Relaxed structures: Pa-3 PdSb2(100) on P4/mmm TiAlN2(001) [rock salt (100)]

1 cell of PdSb2(100) on 5 of TiAlN2(001), with [001] along [120]; the film is strained by +0.7% and +0.7% in the plane and −0.4% along its normal. The learned potential PET-MAD placed the film on the substrate, for up to three pairs of terminations. DFT then relaxed up to 6 Å on each side of the interface, with the rest of the substrate held and the rest of the film rigid, and the same atoms of each slab alone.

The interface (15 Al, 30 N, 8 Pd, 16 Sb and 15 Ti atoms), relaxed in r2SCAN+rVV10:
84
Lattice="2.9234 5.8468 0 -5.8468 2.9234 0 0 0 38.4" pbc="T T F"
N -1.466 1.462 7.137
N -4.39 4.386 7.137
N -1.466 4.386 7.137
N 1.457 4.385 7.137
N -1.466 7.309 7.137
Al 0 0.003 7.224
Al -2.924 2.926 7.224
Al 0 2.926 7.224
Al -2.924 5.849 7.224
Al 0 5.849 7.224
N -0.001 0 9.302
Ti -1.462 1.462 9.295
N -2.924 2.923 9.302
N -0.001 2.923 9.302
Ti -4.386 4.385 9.295
Ti -1.462 4.385 9.295
Ti 1.461 4.385 9.295
N -2.924 5.846 9.302
N -0.001 5.846 9.302
Ti -1.462 7.308 9.295
Al 0 0 11.38
N -1.462 1.462 11.38
Al -2.923 2.923 11.38
Al 0 2.923 11.38
N -4.385 4.385 11.38
N -1.462 4.385 11.38
N 1.462 4.385 11.38
Al -2.923 5.847 11.38
Al 0 5.847 11.38
N -1.462 7.308 11.38
Ti -1.454 1.465 13.483
N -5.844 2.925 13.463
N -2.922 2.924 13.46
N 0.005 2.923 13.457
Ti -4.383 4.388 13.468
Ti -1.458 4.384 13.477
Ti 1.464 4.381 13.484
N -2.92 5.846 13.458
N 0.004 5.848 13.464
Ti -1.462 7.311 13.475
N -1.45 4.38 15.544
N -1.462 7.311 15.546
N -1.449 1.468 15.567
Al -5.808 2.938 15.591
Al -2.937 2.947 15.588
Al 0.027 2.902 15.602
N -4.38 4.389 15.566
N 1.465 4.38 15.575
Al -2.928 5.825 15.595
Al -0.006 5.847 15.567
N -0.004 0.019 17.565
Ti -1.444 1.454 17.634
N -2.91 2.911 17.556
N 0.029 2.913 17.622
Ti 1.478 4.374 17.644
N -2.918 5.839 17.571
N 0.024 5.844 17.558
Ti -1.436 4.38 17.682
Ti -1.435 7.297 17.699
Ti -4.35 4.356 17.934
Sb -1.858 4.419 20.41
Sb -1.645 7.968 20.381
Pd -4.383 4.64 20.969
Pd 0.024 6.09 21.142
Sb -1.059 2.033 21.656
Sb 1.814 4.23 21.656
Sb -4.078 3.321 23.45
Sb -1.212 5.523 23.481
Pd -1.518 2.974 24.199
Pd -3.008 7.381 24.192
Sb 1.024 2.646 24.98
Sb 1.047 6.29 24.986
Sb -1.906 4.091 26.621
Sb -1.884 7.737 26.619
Pd -4.422 4.446 27.393
Pd -0.091 5.935 27.397
Sb -1.112 1.785 28.23
Sb 1.64 4.064 28.221
Sb -3.78 3.868 29.936
Sb -0.94 6.1 29.938
Pd -1.21 3.523 30.308
Pd -2.756 7.953 30.3
Sb -1.434 1.073 31.25
Sb 1.266 3.383 31.252

The strained slab of Pa-3 PdSb2(100) alone (8 Pd and 16 Sb atoms), relaxed in r2SCAN+rVV10:
24
Lattice="2.9234 5.8468 0 -5.8468 2.9234 0 0 0 24" pbc="T T F"
Sb -4.306 2.49 6.605
Sb -1.666 4.824 6.606
Pd -4.155 4.953 7.459
Pd 0.213 6.423 7.46
Sb -0.871 2.382 7.875
Sb 2.034 4.584 7.874
Sb -3.993 3.322 9.609
Sb -1.189 5.574 9.611
Pd -1.429 3.046 10.409
Pd -2.949 7.461 10.408
Sb 1.103 2.687 11.143
Sb 1.091 6.347 11.146
Sb -1.837 4.156 12.819
Sb -1.815 7.801 12.817
Pd -4.354 4.511 13.591
Pd -0.022 6 13.594
Sb -1.043 1.85 14.427
Sb 1.709 4.129 14.418
Sb -3.711 3.933 16.134
Sb -0.872 6.165 16.136
Pd -1.141 3.588 16.505
Pd -2.687 8.018 16.497
Sb -1.365 1.139 17.447
Sb 1.335 3.448 17.449

The interface (15 Al, 30 N, 8 Pd, 16 Sb and 15 Ti atoms), relaxed in r2SCAN+rVV10:
84
Lattice="2.9234 5.8468 0 -5.8468 2.9234 0 0 0 38.4" pbc="T T F"
Ti -1.467 1.46 7.249
N -2.929 2.923 7.2
N -0.005 2.923 7.2
Ti -4.39 4.384 7.249
Ti -1.467 4.384 7.249
Ti 1.457 4.384 7.249
N -2.929 5.846 7.2
N -0.005 5.846 7.2
N 2.918 5.846 7.2
Ti -1.467 7.307 7.249
Al 0 0 9.256
N -1.463 1.462 9.257
Al -2.923 2.924 9.256
Al 0 2.923 9.256
N -4.386 4.385 9.257
N -1.463 4.385 9.257
N 1.461 4.385 9.257
Al -2.923 5.847 9.256
Al 0 5.847 9.256
N -1.463 7.309 9.257
N 0 0 11.336
Ti -1.462 1.462 11.336
N -2.923 2.923 11.336
N 0 2.923 11.336
Ti -4.385 4.385 11.336
Ti -1.462 4.385 11.336
Ti 1.462 4.385 11.336
N -2.923 5.847 11.336
N 0 5.847 11.336
Ti -1.462 7.308 11.336
N -1.453 1.452 13.421
Al -2.915 2.921 13.424
N -4.389 4.397 13.423
N -1.451 4.394 13.422
N 1.46 4.387 13.426
N -1.47 7.302 13.423
Al -0.004 0.006 13.46
Al -0.005 2.92 13.452
Al -2.913 5.849 13.459
Al -0.004 5.849 13.455
N -2.918 2.922 15.391
N 0.001 0.004 15.495
N 0.007 2.922 15.511
N -0.006 5.846 15.522
N -2.919 5.856 15.504
Ti -1.48 1.504 15.636
Ti -4.356 4.359 15.573
Ti -1.484 4.354 15.619
Ti 1.434 4.386 15.563
Ti -1.412 7.335 15.598
N -1.379 1.395 17.598
N -4.359 4.399 17.636
N -1.511 4.417 17.629
N 1.488 4.37 17.586
Al -2.928 5.879 17.586
N -1.529 7.342 17.616
Al -2.922 8.751 17.585
Al 0.016 2.908 17.782
Al 0.007 5.877 17.771
Al -2.994 3.112 18.338
Sb -0.03 6.222 20.401
Sb -0.253 2.789 20.453
Pd -2.793 2.922 20.924
Pd 1.63 4.395 21.252
Sb -5.294 3.28 21.615
Sb -2.426 5.448 21.664
Sb -2.506 1.643 23.423
Sb 0.345 3.818 23.511
Pd 0.054 1.274 24.179
Pd -1.429 5.687 24.183
Sb -3.253 3.874 24.971
Sb -3.216 7.516 24.966
Sb -0.333 2.403 26.611
Sb -0.311 6.049 26.609
Pd -2.849 2.758 27.383
Pd 1.482 4.247 27.387
Sb -5.385 3.02 28.22
Sb -2.633 5.299 28.211
Sb -2.206 2.18 29.926
Sb 0.633 4.412 29.928
Pd 0.364 1.835 30.297
Pd -1.183 6.265 30.29
Sb -3.007 4.619 31.242
Sb -2.784 8.156 31.24
